Relaxed crystal structures

Hf5N6 (C2/m), relaxed in r2SCAN:
{"group": "C2/m", "cell": {"a": 5.517, "b": 9.531, "c": 5.491, "beta": 109.33}, "sites": [["Hf", "4g", 0, 0.1675, 0], ["Hf", "2c", 0, 0, 0.5], ["Hf", "4h", 0, 0.6597, 0.5], ["N", "4i", 0.2371, 0, 0.2553], ["N", "8j", 0.262, 0.3257, 0.2598]]}

CaHf4N6 (C2), relaxed in r2SCAN:
{"group": "C2", "cell": {"a": 5.631, "b": 9.686, "c": 5.623, "beta": 109.49}, "sites": [["Hf", "2a", 0, 0.1765, 0], ["Ca", "2a", 0, 0.8371, 0], ["Hf", "2b", 0, 0.0079, 0.5], ["Hf", "2b", 0, 0.6667, 0.5], ["Hf", "2b", 0, 0.3419, 0.5], ["N", "4c", 0.2434, 0.0108, 0.2827], ["N", "4c", 0.2527, 0.3205, 0.2732], ["N", "4c", 0.2838, 0.6753, 0.2692]]}

KBaHf6N9 (P312), relaxed in r2SCAN:
{"group": "P312", "cell": {"a": 5.626, "c": 9.089}, "sites": [["K", "1c", "1/3", "2/3", 0], ["Ba", "1e", "2/3", "1/3", 0], ["Hf", "6l", 0.6678, -0.0011, 0.3437], ["N", "6l", 0.3395, 0.003, 0.2376], ["N", "1b", 0, 0, 0.5], ["N", "1d", "1/3", "2/3", 0.5], ["N", "1f", "2/3", "1/3", 0.5]]}

CsBaHf6N9 (P312), relaxed in r2SCAN:
{"group": "P312", "cell": {"a": 5.647, "c": 9.364}, "sites": [["Cs", "1a", 0, 0, 0], ["Ba", "1c", "1/3", "2/3", 0], ["Hf", "6l", 0.3346, 0.0015, 0.6515], ["N", "1b", 0, 0, 0.5], ["N", "1d", "1/3", "2/3", 0.5], ["N", "1f", "2/3", "1/3", 0.5], ["N", "6l", 0.0065, 0.3385, 0.2462]]}

CsBaHf6N9 (P1), relaxed in r2SCAN:
{"group": "P1", "cell": {"a": 5.646, "b": 5.647, "c": 9.605, "alpha": 95.64, "beta": 78.64, "gamma": 120}, "sites": [["Cs", "1a", -0.0002, 0.6664, -0.0009], ["Ba", "1a", 0.3389, 0.3333, -0.0185], ["Hf", "1a", 0.5547, 0.0001, 0.3366], ["Hf", "1a", 0.8829, 0.6645, 0.3518], ["Hf", "1a", 0.2183, 0.3333, 0.352], ["Hf", "1a", 0.1144, -0.0023, 0.6487], ["Hf", "1a", 0.7845, 0.3308, 0.6486], ["Hf", "1a", 0.4523, 0.6703, 0.6487], ["N", "1a", 0.2487, 0.0028, 0.2474], ["N", "1a", 0.9252, 0.3354, 0.2474], ["N", "1a", 0.5817, 0.6603, 0.2476], ["N", "1a", 0.414, 0.0057, 0.7525], ["N", "1a", 0.7423, 0.6579, 0.753], ["N", "1a", 0.0906, 0.3346, 0.7524], ["N", "1a", 0.8333, -0.0022, 0.5019], ["N", "1a", 0.1652, 0.6662, 0.5007], ["N", "1a", 0.5028, 0.3341, 0.499]]}

RbBaHf6N9 (P312), relaxed in r2SCAN:
{"group": "P312", "cell": {"a": 5.634, "c": 9.201}, "sites": [["Rb", "1c", "1/3", "2/3", 0], ["Ba", "1e", "2/3", "1/3", 0], ["Hf", "6l", 0.6678, -0.0007, 0.3457], ["N", "6l", 0.3398, 0.0042, 0.2411], ["N", "1b", 0, 0, 0.5], ["N", "1d", "1/3", "2/3", 0.5], ["N", "1f", "2/3", "1/3", 0.5]]}

Rb2Hf6N9 (P-31m), relaxed in r2SCAN:
{"group": "P-31m", "cell": {"a": 5.645, "c": 9.472}, "sites": [["Rb", "2c", "1/3", "2/3", 0], ["Hf", "6k", 0.6678, 0, 0.3494], ["N", "6k", 0.336, 0, 0.2529], ["N", "1b", 0, 0, 0.5], ["N", "2d", "1/3", "2/3", 0.5]]}

CsSrHf6N9 (P312), relaxed in r2SCAN:
{"group": "P312", "cell": {"a": 5.636, "c": 9.207}, "sites": [["Cs", "1a", 0, 0, 0], ["Sr", "1c", "1/3", "2/3", 0], ["Hf", "6l", 0.3348, 0.0014, 0.6542], ["N", "1b", 0, 0, 0.5], ["N", "1d", "1/3", "2/3", 0.5], ["N", "1f", "2/3", "1/3", 0.5], ["N", "6l", 0.0078, 0.3405, 0.2414]]}

RbBaHf6N9 (C2), relaxed in r2SCAN:
{"group": "C2", "cell": {"a": 16.923, "b": 9.73, "c": 9.248, "beta": 90.54}, "sites": [["Rb", "2a", 0, -0.0064, 0], ["Ba", "2a", 0, 0.5989, 0], ["Ba", "4c", 0.1569, 0.2059, 0.0002], ["Rb", "4c", 0.1662, 0.8294, -0.0017], ["N", "4c", 0.11, 0.0026, 0.2396], ["N", "4c", 0.1103, 0.3322, 0.2442], ["N", "4c", 0.1079, 0.6658, 0.2421], ["N", "4c", 0.2747, 0.1693, 0.242], ["N", "4c", 0.2779, 0.5013, 0.2425], ["N", "4c", 0.2773, 0.8308, 0.2419], ["N", "4c", 0.9418, 0.1662, 0.2412], ["N", "4c", 0.9439, 0.5004, 0.2458], ["N", "4c", 0.9434, 0.831, 0.242], ["Hf", "4c", 0.8876, -0.0001, 0.3486], ["Hf", "4c", 0.8882, 0.3342, 0.347], ["Hf", "4c", 0.8871, 0.6666, 0.3457], ["Hf", "4c", 0.0539, 0.1668, 0.3463], ["Hf", "4c", 0.0555, 0.4986, 0.3487], ["Hf", "4c", 0.0542, 0.832, 0.3461], ["Hf", "4c", 0.721, 0.1654, 0.3441], ["Hf", "4c", 0.7213, 0.5009, 0.3422], ["Hf", "4c", 0.7218, 0.8353, 0.3491], ["N", "2b", 0, 0.0003, 0.5], ["N", "2b", 0, 0.3323, 0.5], ["N", "2b", 0, 0.6679, 0.5], ["N", "4c", 0.1665, 0.1659, 0.4998], ["N", "4c", 0.1668, 0.5001, 0.5007], ["N", "4c", 0.1666, 0.8335, 0.4989]]}

CsSrHf6N9 (C2), relaxed in r2SCAN:
{"group": "C2", "cell": {"a": 16.95, "b": 9.733, "c": 9.258, "beta": 90.33}, "sites": [["Cs", "2a", 0, -0.0031, 0], ["Sr", "2a", 0, 0.5948, 0], ["Sr", "4c", 0.1522, 0.2127, -0.0055], ["Cs", "4c", 0.17, 0.8239, -0.0026], ["N", "4c", 0.1105, 0.0027, 0.2441], ["N", "4c", 0.111, 0.331, 0.2378], ["N", "4c", 0.1079, 0.6657, 0.2428], ["N", "4c", 0.275, 0.1684, 0.2457], ["N", "4c", 0.2783, 0.5023, 0.2457], ["N", "4c", 0.279, 0.8304, 0.2421], ["N", "4c", 0.9414, 0.1677, 0.2408], ["N", "4c", 0.9447, 0.5019, 0.2395], ["N", "4c", 0.9438, 0.8318, 0.2483], ["Hf", "4c", 0.8875, 0.0012, 0.3512], ["Hf", "4c", 0.8888, 0.3354, 0.346], ["Hf", "4c", 0.8877, 0.6661, 0.3467], ["Hf", "4c", 0.0542, 0.1676, 0.3456], ["Hf", "4c", 0.0555, 0.4986, 0.3449], ["Hf", "4c", 0.0545, 0.8319, 0.3485], ["Hf", "4c", 0.7214, 0.1655, 0.3453], ["Hf", "4c", 0.7217, 0.5005, 0.3427], ["Hf", "4c", 0.7212, 0.8345, 0.3485], ["N", "2b", 0, 0.0023, 0.5], ["N", "2b", 0, 0.3337, 0.5], ["N", "2b", 0, 0.6657, 0.5], ["N", "4c", 0.1661, 0.1677, 0.499], ["N", "4c", 0.1659, 0.4998, 0.4998], ["N", "4c", 0.167, 0.8334, 0.4985]]}

RbBaHf6N9 (Imm2), relaxed in r2SCAN:
{"group": "Imm2", "cell": {"a": 4.143, "b": 10.867, "c": 12.267}, "sites": [["Ba", "2b", 0, 0.5, 0.6657], ["Rb", "2b", 0, 0.5, 0.0017], ["Hf", "4d", 0, 0.182, -0.0023], ["Hf", "4d", 0, 0.1859, 0.3344], ["Hf", "4d", 0, 0.1796, 0.6701], ["N", "2a", 0, 0, 0.0163], ["N", "2a", 0, 0, 0.3249], ["N", "2a", 0, 0, 0.6626], ["N", "4d", 0, 0.2473, 0.1664], ["N", "4d", 0, 0.2525, 0.5023], ["N", "4d", 0, 0.2576, 0.8333]]}
